Relaxed crystal structures

MgIn2Se2I2 (R-3m), relaxed in r2SCAN+rVV10:
{"group": "R-3m", "cell": {"a": 4.073, "c": 46.127}, "sites": [["Mg", "3a", 0, 0, 0], ["In", "6c", 0, 0, 0.4698], ["Se", "6c", 0, 0, 0.1096], ["I", "6c", 0, 0, 0.3701]]}

MgGa2Se2Br2 (R-3m), relaxed in r2SCAN+rVV10:
{"group": "R-3m", "cell": {"a": 3.786, "c": 43.064}, "sites": [["Mg", "3a", 0, 0, 0], ["Ga", "6c", 0, 0, 0.4719], ["Se", "6c", 0, 0, 0.112], ["Br", "6c", 0, 0, 0.3685]]}

MgSi2H2Br2 (R-3m), relaxed in r2SCAN+rVV10:
{"group": "R-3m", "cell": {"a": 3.853, "c": 34.121}, "sites": [["Mg", "3a", 0, 0, 0], ["Si", "6c", 0, 0, 0.1561], ["H", "6c", 0, 0, 0.1124], ["Br", "6c", 0, 0, 0.377]]}

MgSi2P2Cl2 (R-3m), relaxed in r2SCAN+rVV10:
{"group": "R-3m", "cell": {"a": 3.552, "c": 41.053}, "sites": [["Mg", "3a", 0, 0, 0], ["Si", "6c", 0, 0, 0.4716], ["P", "6c", 0, 0, 0.1144], ["Cl", "6c", 0, 0, 0.3673]]}

MgGe2P2Cl2 (R-3m), relaxed in r2SCAN+rVV10:
{"group": "R-3m", "cell": {"a": 3.622, "c": 41.375}, "sites": [["Mg", "3a", 0, 0, 0], ["Ge", "6c", 0, 0, 0.4705], ["P", "6c", 0, 0, 0.2214], ["Cl", "6c", 0, 0, 0.3664]]}

MgSi2As2Br2 (R-3m), relaxed in r2SCAN+rVV10:
{"group": "R-3m", "cell": {"a": 3.716, "c": 42.827}, "sites": [["Mg", "3a", 0, 0, 0], ["Si", "6c", 0, 0, 0.4729], ["As", "6c", 0, 0, 0.2184], ["Br", "6c", 0, 0, 0.3693]]}

MgSi2P2Cl2 (R3m), relaxed in r2SCAN+rVV10:
{"group": "R3m", "cell": {"a": 3.541, "c": 41.323}, "sites": [["Mg", "3a", 0, 0, 0], ["Si", "3a", 0, 0, 0.4714], ["Si", "3a", 0, 0, 0.5286], ["P", "3a", 0, 0, 0.1141], ["P", "3a", 0, 0, 0.2193], ["Cl", "3a", 0, 0, 0.3671], ["Cl", "3a", 0, 0, 0.6328]]}

MgSi2P2Cl2 (R-3m), relaxed in r2SCAN+rVV10:
{"group": "R-3m", "cell": {"a": 3.553, "c": 81.498}, "sites": [["Mg", "6c", 0, 0, 0.3696], ["Si", "6c", 0, 0, 0.1059], ["Si", "6c", 0, 0, 0.1345], ["P", "6c", 0, 0, 0.4272], ["P", "6c", 0, 0, 0.1868], ["Cl", "6c", 0, 0, 0.3142], ["Cl", "6c", 0, 0, 0.0533]]}
